Relaxed structures from a DFT study of gaseous SiF2ClBr; name: bromochlorodifluorosilane

They can include metastable forms and fragments. An ion may have rearranged or come apart. Learned potentials proposed many of the starting structures.

The neutral form of SiF2ClBr (1 Br, 1 Cl, 2 F and 1 Si atoms, singlet), relaxed in ωB97X-D3(BJ):
5
pbc="F F F"
Si 0.095 0.027 -0.006
F 1.251 -0.831 -0.647
F 0.609 1.513 0.112
Cl -0.308 -0.676 1.831
Br -1.647 -0.033 -1.291

The cation of SiF2ClBr (1 Br, 1 Cl, 2 F and 1 Si atoms, charge +1, doublet), relaxed in ωB97X-D3(BJ):
5
pbc="F F F"
Si 0.276 0.091 -0.063
F 1.203 -0.798 -0.923
F 0.598 1.6 -0.148
Cl -0.183 -0.611 1.752
Br -1.893 -0.282 -0.619

The anion of SiF2ClBr (1 Br, 1 Cl, 2 F and 1 Si atoms, charge -1, doublet), relaxed in ωB97X-D3(BJ):
5
pbc="F F F"
Si -0.192 -0.011 0.146
F 0.641 -1.261 -0.464
F 0.792 1.255 -0.098
Cl 0.34 -0.349 2.281
Br -1.58 0.366 -1.865
